Relaxed surfaces of Ga3AlTe4 (P3m1)

Miller indices refer to the conventional cell with roughly a = 4.1 Å, c = 16.8 Å. A slab's termination, or an adsorbate's site, needn't be the most stable one. Unless it was free, the lattice is the bulk crystal's, which may come from another functional.

A (0001) slab (1 Al, 3 Ga and 4 Te atoms), relaxed in r2SCAN+rVV10 with the first 4 atoms held:
8
Lattice="4.0694 0 0 -2.0347 3.5242 0 0 0 27.7946" pbc="T T F"
Al 2.035 1.175 10.878
Te 0 2.349 12.14
Te 2.035 1.175 15.72
Ga 0 2.349 16.982
Te 0 2.349 7.134
Ga 2.035 1.175 8.401
Ga 0 2.349 19.408
Te 2.035 1.175 20.665

A (11-20) slab (6 Al, 18 Ga and 24 Te atoms), relaxed in r2SCAN+rVV10:
48
Lattice="7.0484 0 0 0 17.0776 0 0 0 24.4335" pbc="T T F"
Te 2.153 15.312 6.924
Te 4.881 1.75 6.992
Te 4.891 6.795 6.992
Te 2.179 10.205 7.03
Ga 2.89 3.059 7.767
Ga 2.89 5.508 7.772
Ga 4.155 11.535 7.805
Al 4.111 14.021 7.807
Ga 5.916 3.055 9.043
Ga 5.918 5.493 9.045
Al 1.144 14.07 9.008
Ga 1.15 11.577 9.051
Te 1.178 1.7 9.184
Te 1.176 6.853 9.194
Te 5.894 10.195 9.199
Te 5.862 15.4 9.171
Te 4.75 1.837 11.17
Ga 2.371 3.053 11.206
Ga 2.371 5.495 11.207
Te 4.75 6.709 11.169
Te 2.306 10.337 11.177
Ga 4.683 11.568 11.201
Al 4.683 14.058 11.2
Te 2.297 15.264 11.161
Ga 5.895 3.053 13.228
Ga 5.895 5.495 13.226
Ga 1.159 11.568 13.233
Al 1.159 14.058 13.233
Te 1.226 1.837 13.263
Te 1.226 6.709 13.264
Te 5.83 10.337 13.257
Te 5.821 15.264 13.273
Te 4.702 1.7 15.25
Te 4.7 6.853 15.239
Te 2.37 10.195 15.234
Te 2.338 15.4 15.262
Ga 2.392 3.055 15.391
Ga 2.394 5.493 15.388
Ga 4.674 11.577 15.382
Al 4.668 14.07 15.426
Ga 0.631 11.535 16.629
Al 0.587 14.021 16.626
Ga 6.414 3.059 16.666
Ga 6.414 5.508 16.662
Te 1.357 1.75 17.442
Te 1.367 6.795 17.441
Te 5.703 10.205 17.403
Te 5.678 15.312 17.509

A (0001) slab (1 Al, 3 Ga and 4 Te atoms), relaxed in r2SCAN+rVV10 with the first 4 atoms held:
8
Lattice="4.0694 0 0 -2.0347 3.5242 0 0 0 27.7575" pbc="T T F"
Ga 0 2.349 10.818
Te 2.035 1.175 12.074
Te 0 2.349 15.617
Ga 2.035 1.175 16.888
Te 2.035 1.175 7.134
Ga 0 2.349 8.391
Al 2.035 1.175 19.365
Te 0 2.349 20.628

A (10-17) slab (12 Al, 36 Ga and 48 Te atoms), relaxed in r2SCAN+rVV10 with the first 40 atoms held:
96
Lattice="8.1388 0 0 2.0347 30.0037 0 0 0 26.6951" pbc="T T F"
Ga 4.069 10.444 11.141
Ga 8.139 10.444 11.141
Te 2.035 23.303 11.142
Te 6.104 23.303 11.142
Te 4.069 7.789 11.434
Te 8.139 7.789 11.434
Te 4.069 16.436 11.541
Te 8.139 16.436 11.541
Ga 4.069 24.987 11.51
Ga 8.139 24.987 11.51
Ga 2.035 29.266 11.499
Ga 6.104 29.266 11.499
Ga 2.035 7.547 13.147
Ga 6.104 7.547 13.147
Te 4.069 20.406 13.148
Te 8.139 20.406 13.148
Al 4.069 11.854 13.178
Al 8.139 11.854 13.178
Te 4.069 29.015 13.201
Te 8.139 29.015 13.201
Te 2.035 4.892 13.44
Te 6.104 4.892 13.44
Te 2.035 13.539 13.547
Te 6.104 13.539 13.547
Ga 2.035 22.09 13.516
Ga 6.104 22.09 13.516
Ga 4.069 26.368 13.505
Ga 8.139 26.368 13.505
Ga 4.069 4.649 15.153
Ga 8.139 4.649 15.153
Al 2.035 8.957 15.184
Al 6.104 8.957 15.184
Te 2.035 17.508 15.154
Te 6.104 17.508 15.154
Te 2.035 26.118 15.207
Te 6.104 26.118 15.207
Ga 2.035 23.471 15.511
Ga 6.104 23.471 15.511
Te 4.069 10.641 15.553
Te 8.139 10.641 15.553
Te 2.031 29.182 7.132
Te 6.099 29.201 7.148
Te 4.07 14.156 7.69
Te 8.139 14.152 7.692
Ga 2.021 0.608 8.093
Ga 6.109 0.6 8.099
Te 2.034 18.018 8.071
Te 6.105 18.018 8.071
Al 4.069 16.644 8.777
Al 8.139 16.641 8.778
Te 6.284 4.855 8.943
Te 1.851 4.862 8.954
Te 4.066 26.172 9.101
Te 8.145 26.173 9.102
Ga 2.038 13.426 9.239
Ga 6.102 13.427 9.24
Te 2.037 10.74 9.423
Te 6.102 10.741 9.423
Ga 2.036 27.835 9.529
Ga 6.105 27.828 9.53
Ga 6.145 2.447 9.693
Ga 1.986 2.45 9.694
Ga 4.072 5.067 10.366
Te 4.066 1.98 11.304
Al 2.035 14.804 11.263
Al 6.104 14.804 11.264
Te 8.135 1.898 11.361
Te 4.187 1.958 15.313
Te 8.255 1.957 15.308
Ga 4.071 19.18 15.526
Ga 8.086 19.238 15.535
Ga 2.193 1.997 17.015
Ga 6.268 1.998 17.018
Al 3.978 6.004 17.241
Al 8.046 5.992 17.249
Ga 2.281 15.988 17.244
Te 4.033 23.127 17.23
Te 8.142 23.357 17.223
Ga 6.565 16.327 17.487
Ga 8.089 20.779 17.486
Te 1.953 7.7 17.551
Te 6.027 7.7 17.552
Te 8.404 14.495 17.637
Ga 3.965 20.428 17.598
Te 5.285 29.625 18.398
Te 9.353 29.625 18.394
Te 4.365 15.441 18.57
Ga 7.606 18.305 18.652
Al 1.758 3.261 19.127
Al 5.832 3.259 19.131
Te 1.802 19.898 19.176
Te 6.061 20.41 19.268
Ga 1.223 0.858 19.592
Ga 5.292 0.857 19.599
Te 3.817 4.855 19.687
Te 7.886 4.855 19.703

A (10-17) slab (12 Al, 36 Ga and 48 Te atoms), relaxed in r2SCAN+rVV10 with the first 40 atoms held:
96
Lattice="8.1388 0 0 2.0347 30.0037 0 0 0 26.6951" pbc="T T F"
Ga 4.069 10.444 11.141
Ga 8.139 10.444 11.141
Te 2.035 23.303 11.142
Te 6.104 23.303 11.142
Te 4.069 7.789 11.434
Te 8.139 7.789 11.434
Te 4.069 16.436 11.541
Te 8.139 16.436 11.541
Ga 4.069 24.987 11.51
Ga 8.139 24.987 11.51
Ga 2.035 29.266 11.499
Ga 6.104 29.266 11.499
Ga 2.035 7.547 13.147
Ga 6.104 7.547 13.147
Te 4.069 20.406 13.148
Te 8.139 20.406 13.148
Al 4.069 11.854 13.178
Al 8.139 11.854 13.178
Te 4.069 29.015 13.201
Te 8.139 29.015 13.201
Te 2.035 4.892 13.44
Te 6.104 4.892 13.44
Te 2.035 13.539 13.547
Te 6.104 13.539 13.547
Ga 2.035 22.09 13.516
Ga 6.104 22.09 13.516
Ga 4.069 26.368 13.505
Ga 8.139 26.368 13.505
Ga 4.069 4.649 15.153
Ga 8.139 4.649 15.153
Al 2.035 8.957 15.184
Al 6.104 8.957 15.184
Te 2.035 17.508 15.154
Te 6.104 17.508 15.154
Te 2.035 26.118 15.207
Te 6.104 26.118 15.207
Ga 2.035 23.471 15.511
Ga 6.104 23.471 15.511
Te 4.069 10.641 15.553
Te 8.139 10.641 15.553
Te 2.036 29.179 7.13
Te 6.101 29.2 7.145
Te 4.07 14.156 7.689
Te 8.139 14.152 7.691
Ga 2.024 0.608 8.089
Ga 6.114 0.595 8.093
Te 2.034 18.021 8.072
Te 6.105 18.02 8.072
Al 4.069 16.645 8.777
Al 8.139 16.642 8.778
Te 6.296 4.843 8.937
Te 1.842 4.867 8.981
Te 4.067 26.172 9.102
Te 8.146 26.171 9.101
Ga 2.038 13.426 9.239
Ga 6.102 13.427 9.239
Te 2.037 10.739 9.423
Te 6.103 10.74 9.423
Ga 2.037 27.836 9.528
Ga 6.107 27.829 9.529
Ga 1.988 2.448 9.692
Ga 6.149 2.437 9.69
Ga 4.084 5.054 10.367
Te 4.069 1.982 11.307
Al 2.035 14.804 11.262
Al 6.104 14.804 11.263
Te 8.138 1.896 11.361
Te 4.186 1.957 15.302
Te 8.256 1.956 15.3
Ga 4.071 19.181 15.527
Ga 8.086 19.237 15.535
Ga 2.193 1.969 17.008
Ga 6.267 1.965 17.01
Al 3.966 6.005 17.241
Ga 2.279 15.981 17.239
Te 4.034 23.128 17.23
Te 8.142 23.354 17.223
Al 8.038 5.991 17.251
Ga 6.562 16.325 17.488
Ga 8.092 20.775 17.487
Te 1.944 7.7 17.555
Te 6.018 7.697 17.554
Te 8.4 14.49 17.631
Ga 3.964 20.429 17.6
Te 5.166 29.603 18.334
Te 9.234 29.602 18.332
Te 4.362 15.429 18.564
Ga 7.606 18.299 18.657
Al 1.719 3.246 19.105
Al 5.795 3.244 19.107
Te 1.804 19.899 19.179
Te 6.062 20.406 19.269
Ga 1.114 0.838 19.569
Ga 5.183 0.838 19.567
Te 3.783 4.84 19.682
Te 7.851 4.84 19.701

A (10-13) slab (8 Al, 24 Ga and 32 Te atoms), relaxed in r2SCAN+rVV10 with the first 20 atoms held:
64
Lattice="8.1388 0 0 2.0347 20.0854 0 0 0 26.2458" pbc="T T F"
Te 2.035 8.132 10.934
Te 6.104 8.132 10.934
Ga 4.069 2.196 11.404
Ga 8.139 2.196 11.404
Ga 4.069 8.594 12.601
Ga 8.139 8.594 12.601
Te 2.035 2.646 13.064
Te 6.104 2.646 13.064
Ga 4.069 18.363 13.123
Ga 8.139 18.363 13.123
Te 2.035 16.672 13.458
Te 6.104 16.672 13.458
Te 2.035 12.392 13.571
Te 6.104 12.392 13.571
Te 4.069 6.277 13.93
Te 8.139 6.277 13.93
Al 4.069 10.7 13.905
Al 8.139 10.7 13.905
Ga 2.035 0.341 14.4
Ga 6.104 0.341 14.4
Te 2.035 13.939 6.46
Te 6.104 13.94 6.463
Te 4.274 0.472 7.469
Te 7.938 0.472 7.467
Al 4.069 13.049 7.734
Al 8.14 13.048 7.732
Ga 6.106 2.984 7.839
Te 4.07 10.362 7.95
Ga 2.036 1.534 7.957
Te 8.139 10.361 7.95
Ga 2.036 3.591 9.239
Ga 2.035 10.487 9.658
Ga 6.104 10.491 9.66
Te 4.278 4.47 9.983
Te 7.934 4.47 9.986
Ga 4.099 0.118 10.114
Ga 8.115 0.119 10.112
Te 4.07 14.149 10.256
Te 8.139 14.147 10.256
Te 4.072 18.531 10.45
Te 8.143 18.501 10.458
Al 2.036 12.608 10.909
Al 6.104 12.609 10.919
Ga 2.035 6.994 15.421
Ga 6.104 6.754 15.519
Te 8.137 0.803 16.039
Te 4.069 0.697 16.075
Ga 2.12 16.449 16.069
Ga 6.078 16.375 16.142
Al 2.035 9.298 16.211
Te 4.055 14.808 16.621
Te 4.172 10.688 16.659
Te 8.035 10.688 16.659
Te 8.191 14.898 16.683
Al 6.103 8.762 17.026
Te 6.101 4.754 17.348
Ga 2.105 18.617 17.388
Ga 6.064 18.462 17.478
Te 2.032 5.694 17.753
Ga 4.541 6.891 18.054
Ga 7.662 6.889 18.052
Ga 9.597 16.119 18.985
Te 8.171 18.665 19.044
Te 4.044 18.694 19.102
